Relaxed surfaces of PbOSr3 (Pm-3m)

Miller indices refer to the conventional cell with roughly a = 5.2 Å. A slab's termination, or an adsorbate's site, needn't be the most stable one. Unless it was free, the lattice is the bulk crystal's, which may come from another functional.

A (110) slab with N added as an adsorbate (NO2Pb2Sr6), relaxed in RPBE with the first 6 atoms held:
11
Lattice="5.2783 0 0 0 7.4647 0 0 0 22.8647" pbc="T T F"
Sr 2.639 2.555 6.762
Sr 0 0.035 8.098
O 2.639 0.601 8.134
Pb 0 3.82 8.494
Sr 2.639 1.866 10.182
Sr 2.639 5.599 10.182
Pb 5.277 0.051 11.989
O 2.635 4.092 11.989
Sr 0.003 3.759 12.292
N 5.277 5.839 13.506
Sr 2.638 5.865 13.723
